Relaxed structures: P-62m TaN(10-11) on Pnma PdGe(011)

3 cells of TaN(10-11) on 2 of PdGe(011), with [11-2-3] along [100]; the film is strained by +4.2% and −4.2% in the plane and +0.4% along its normal. The learned potential PET-MAD placed the film on the substrate, for up to three pairs of terminations. DFT then relaxed up to 6 Å on each side of the interface, with the rest of the substrate held and the rest of the film rigid, and the same atoms of each slab alone.

The interface (32 Ge, 45 N, 32 Pd and 45 Ta atoms), relaxed in r2SCAN+rVV10:
154
Lattice="5.7658 0 0 0 14.4339 0 0 0 38.4" pbc="T T F"
Ge 1.898 0.418 7.284
Ge 0.997 4.028 7.28
Ge 1.898 7.635 7.284
Ge 0.997 11.245 7.28
Pd 2.859 2.593 8.141
Pd 0.03 6.201 8.135
Pd 2.859 9.81 8.141
Pd 0.03 13.418 8.135
Pd 0.079 1.876 8.377
Pd 2.811 5.485 8.383
Pd 0.079 9.093 8.377
Pd 2.811 12.702 8.383
Ge 3.95 0.41 9.066
Ge 4.706 4.018 9.069
Ge 3.95 7.627 9.066
Ge 4.706 11.235 9.069
Ge 1.784 2.065 10.272
Ge 1.099 5.673 10.271
Ge 1.784 9.282 10.272
Ge 1.099 12.89 10.271
Pd 5.719 0.582 11.066
Pd 2.931 4.191 11.069
Pd 5.719 7.799 11.066
Pd 2.931 11.408 11.069
Pd 0.007 3.562 11.399
Pd 2.877 7.171 11.398
Pd 0.007 10.779 11.399
Pd 2.877 14.388 11.398
Ge 3.948 2.083 12.22
Ge 4.701 5.692 12.22
Ge 3.948 9.3 12.22
Ge 4.701 12.909 12.22
Ge 1.071 0.215 13.297
Ge 1.815 3.801 13.321
Ge 1.105 7.377 13.296
Ge 1.819 11.013 13.292
Pd 0.004 9.51 14.083
Pd 2.89 13.168 14.11
Pd 5.725 2.324 14.154
Pd 2.921 5.928 14.207
Pd 0.047 12.517 14.443
Pd 2.846 1.677 14.464
Pd 0.043 5.275 14.457
Pd 2.874 8.87 14.461
Ge 3.997 11.026 15.127
Ge 4.671 0.194 15.298
Ge 3.963 3.822 15.349
Ge 4.766 7.424 15.377
Ge 1.029 9.072 16.385
Ge 1.691 12.778 16.401
Ge 1.066 1.952 16.451
Ge 1.723 5.582 16.471
Pd 2.985 7.679 17.133
Pd 2.835 0.399 17.211
Pd 2.839 10.559 17.186
Pd 5.745 11.217 17.198
Pd 5.724 4.151 17.328
Pd 2.852 3.272 17.744
Pd 0.045 7.164 17.776
Ge 3.987 12.762 17.913
Ge 4.792 1.751 18.004
Ge 3.804 5.499 18.149
Pd 0.46 13.992 18.435
Ge 4.578 9.345 18.5
N 1.584 7.17 19.649
N 5.479 2.332 19.696
N 3.534 12.055 19.69
Ta 1.695 2.453 20.032
Ta 3.567 7.328 20.091
Ta 5.559 12.029 20.11
Ta 4.507 3.999 20.386
Ta 0.649 8.76 20.445
N 1.325 10.668 20.537
Ta 2.54 13.634 20.461
N 3.256 1.055 20.555
N 5.173 5.899 20.611
Ta 5.276 0.664 20.914
Ta 1.395 5.533 20.87
Ta 3.338 10.317 20.877
N 2.736 3.727 21.382
N 4.684 8.521 21.483
N 0.821 13.301 21.488
N 1.038 1.662 21.985
N 2.95 6.478 21.985
N 4.864 11.29 22.007
Ta 3.062 1.804 22.518
Ta 4.982 6.608 22.54
Ta 1.144 11.414 22.544
Ta 0.121 3.26 22.905
N 0.827 5.169 22.94
Ta 2.044 8.075 22.914
N 2.75 9.982 22.943
Ta 3.96 12.893 22.923
N 4.669 0.364 22.952
Ta 2.884 4.743 23.298
Ta 4.807 9.561 23.326
Ta 0.968 14.368 23.326
N 4.152 3.025 23.895
N 0.308 7.834 23.908
N 2.227 12.641 23.913
N 2.457 0.97 24.424
N 4.374 5.772 24.428
N 0.534 10.586 24.433
Ta 4.495 1.115 24.968
Ta 0.653 5.921 24.967
Ta 2.575 10.734 24.972
Ta 1.551 2.563 25.347
Ta 3.473 7.374 25.347
Ta 5.395 12.185 25.347
N 2.224 4.476 25.379
N 4.146 9.287 25.379
N 0.302 14.098 25.379
Ta 4.307 4.072 25.779
Ta 0.463 8.883 25.779
Ta 2.385 13.694 25.779
N 5.591 2.34 26.342
N 1.747 7.151 26.342
N 3.669 11.963 26.342
N 3.886 0.282 26.867
N 0.042 5.093 26.867
N 1.964 9.904 26.867
Ta 0.158 0.414 27.422
Ta 2.08 5.225 27.422
Ta 4.002 10.037 27.422
Ta 3.008 1.87 27.81
N 3.669 3.797 27.834
Ta 4.93 6.682 27.81
N 5.591 8.609 27.834
Ta 1.086 11.493 27.81
N 1.747 13.42 27.834
Ta 5.736 3.394 28.224
Ta 1.893 8.205 28.224
Ta 3.814 13.016 28.224
N 1.231 1.67 28.754
N 3.153 6.481 28.754
N 5.075 11.293 28.754
N 1.465 4.43 29.353
N 3.387 9.242 29.353
N 5.309 14.053 29.353
Ta 3.575 4.452 29.873
Ta 5.497 9.263 29.873
Ta 1.653 14.075 29.873
Ta 4.317 1.24 30.21
Ta 0.473 6.052 30.21
Ta 2.395 10.863 30.21
N 5.134 3.053 30.354
N 1.29 7.864 30.354
N 3.212 12.675 30.354
Ta 1.447 2.586 30.528
Ta 3.369 7.397 30.528
Ta 5.291 12.209 30.528
N 2.585 1.042 31.118
N 4.507 5.854 31.118
N 0.663 10.665 31.118

The strained slab of P-62m TaN(10-11) alone (45 N and 45 Ta atoms), relaxed in r2SCAN+rVV10:
90
Lattice="5.7658 0 0 0 14.4339 0 0 0 25.6" pbc="T T F"
N 5.464 2.363 7.075
N 1.621 7.174 7.075
N 3.542 11.985 7.075
Ta 1.563 2.534 7.618
Ta 3.484 7.345 7.618
Ta 5.406 12.156 7.618
N 3.16 1.047 7.918
Ta 4.524 3.911 7.942
N 5.082 5.858 7.918
Ta 0.68 8.723 7.942
N 1.238 10.669 7.918
Ta 2.602 13.534 7.942
Ta 5.205 0.692 8.297
Ta 1.361 5.503 8.297
Ta 3.283 10.314 8.297
N 2.744 3.719 8.929
N 4.666 8.53 8.929
N 0.822 13.342 8.929
N 1.003 1.691 9.435
N 2.925 6.502 9.435
N 4.847 11.314 9.435
Ta 3.045 1.809 9.961
Ta 4.966 6.62 9.961
Ta 1.123 11.432 9.961
N 4.652 0.379 10.379
Ta 0.095 3.29 10.364
N 0.809 5.19 10.379
Ta 2.016 8.101 10.364
N 2.731 10.002 10.379
Ta 3.938 12.912 10.364
Ta 2.862 4.766 10.764
Ta 4.784 9.577 10.764
Ta 0.94 14.388 10.764
N 4.12 3.035 11.352
N 0.276 7.846 11.352
N 2.198 12.657 11.352
N 2.434 0.984 11.864
N 4.356 5.795 11.864
N 0.512 10.607 11.864
Ta 4.474 1.13 12.409
Ta 0.63 5.942 12.409
Ta 2.552 10.753 12.409
Ta 1.532 2.579 12.791
N 2.204 4.492 12.823
Ta 3.453 7.391 12.791
N 4.127 9.303 12.823
Ta 5.375 12.202 12.791
N 0.283 14.115 12.823
Ta 4.288 4.088 13.223
Ta 0.444 8.899 13.223
Ta 2.366 13.711 13.223
N 5.572 2.357 13.785
N 1.728 7.168 13.785
N 3.65 11.979 13.785
N 3.867 0.298 14.311
N 0.023 5.109 14.311
N 1.945 9.921 14.311
Ta 0.138 0.43 14.866
Ta 2.06 5.242 14.866
Ta 3.982 10.053 14.866
Ta 2.989 1.887 15.254
N 3.649 3.814 15.278
Ta 4.911 6.698 15.254
N 5.571 8.625 15.278
Ta 1.067 11.51 15.254
N 1.727 13.437 15.278
Ta 5.717 3.41 15.667
Ta 1.873 8.221 15.667
Ta 3.795 13.033 15.667
N 1.212 1.687 16.198
N 3.134 6.498 16.198
N 5.056 11.309 16.198
N 1.445 4.447 16.796
N 3.367 9.258 16.796
N 5.289 14.069 16.796
Ta 3.556 4.469 17.317
Ta 5.478 9.28 17.317
Ta 1.634 14.091 17.317
Ta 4.298 1.257 17.654
Ta 0.454 6.068 17.654
Ta 2.376 10.88 17.654
N 5.114 3.069 17.797
N 1.271 7.881 17.797
N 3.193 12.692 17.797
Ta 1.428 2.602 17.972
Ta 3.349 7.414 17.972
Ta 5.271 12.225 17.972
N 2.565 1.059 18.562
N 4.487 5.87 18.562
N 0.643 10.681 18.562
